Relaxed structures from a DFT study of the aqueous cleavage of the Si-O bond of Si(CH3)(OH)2-OSiH3 (a cluster model of a low-k organosilicate) by water (helped by NH3); 3 further explicit waters

They can include metastable forms and fragments. Learned potentials proposed many of the starting structures.

The reactants' complex (1 C, 19 H, 1 N, 7 O and 2 Si atoms, singlet), relaxed in B3LYP-D4 in a continuum of water:
30
pbc="F F F"
C -3.097 -0.151 -0.901
Si -1.395 0.135 -0.222
O -0.244 -0.709 -0.962
O -1.462 -0.211 1.402
O -1.073 1.762 -0.372
Si -0.451 3.102 0.327
O 1.026 -0.521 2.561
N 1.076 -2.488 0.474
O 2.769 1.042 1.215
O 2.061 0.489 -1.342
O -0.745 -2.034 -3.205
H -3.852 0.428 -0.345
H -3.369 -1.217 -0.84
H -3.146 0.151 -1.959
H 1.994 -2.689 0.065
H -0.604 -0.291 1.879
H -0.169 2.872 1.767
H -1.421 4.218 0.198
H 0.812 3.49 -0.349
H 1.177 -0.479 3.517
H 1.672 0.112 2.148
H 1.198 -2.011 1.386
H 0.57 -3.368 0.608
H 0.515 -1.813 -0.163
H 2.523 0.904 0.26
H 2.705 1.997 1.362
H 1.917 1.284 -1.875
H 1.151 0.066 -1.24
H -1.553 -2.542 -3.042
H -0.587 -1.53 -2.353

The products' complex (1 C, 19 H, 1 N, 7 O and 2 Si atoms, singlet), relaxed in B3LYP-D4 in a continuum of water:
30
pbc="F F F"
C 2.478 0.206 2.033
Si 0.831 0.902 1.579
O 0.628 2.328 2.38
O 0.701 1.198 -0.033
O 0.655 -0.94 -1.467
Si 1.965 -1.488 -2.24
O -0.541 -2.252 0.475
N -1.756 -0.259 -2.384
O -0.405 -0.095 2.054
O -2.933 0.975 1.62
O -1.886 2.061 -0.735
H 3.291 0.889 1.74
H 2.633 -0.752 1.509
H 2.549 0.019 3.116
H -0.182 2.837 2.224
H 0.717 0.372 -0.635
H 1.767 -1.553 -3.72
H 3.159 -0.621 -2.006
H 2.344 -2.866 -1.8
H 0.017 -2.986 0.774
H -0.05 -1.839 -0.301
H -1.796 -0.067 -3.39
H -2.453 -0.974 -2.154
H -1.957 0.614 -1.846
H -0.777 -0.594 -2.102
H -0.486 -0.951 1.544
H -2.064 0.583 1.873
H -3.145 1.596 2.333
H -2.362 1.764 0.075
H -0.942 1.893 -0.515

An intermediate (1 C, 19 H, 1 N, 7 O and 2 Si atoms, singlet), relaxed in B3LYP-D4 in a continuum of water:
30
pbc="F F F"
C 0.954 0.586 -2.739
Si 0.477 0.341 -0.937
O 0.783 2.007 -0.379
O 1.67 -0.117 0.177
O 0.101 -1.468 -1.154
Si 0.155 -2.582 -2.337
O -2.282 1.658 1.634
N 1.105 1.953 2.321
O -1.18 0.55 -0.567
O -0.535 -2.352 1.351
O -0.691 -0.131 3.038
H 0.164 0.217 -3.414
H 1.869 0.017 -2.973
H 1.145 1.64 -2.988
H 0.152 2.651 -0.727
H 1.786 -1.076 0.196
H -0.78 -2.272 -3.454
H 1.517 -2.722 -2.925
H -0.235 -3.903 -1.775
H -3.239 1.535 1.55
H -1.899 1.305 0.788
H 0.539 1.135 2.646
H 2.094 1.795 2.538
H 0.79 2.801 2.802
H 0.981 2.052 1.27
H -1.684 -0.257 -0.745
H -0.345 -2.07 0.419
H -1.388 -2.81 1.307
H -0.629 -0.914 2.442
H -1.394 0.43 2.636
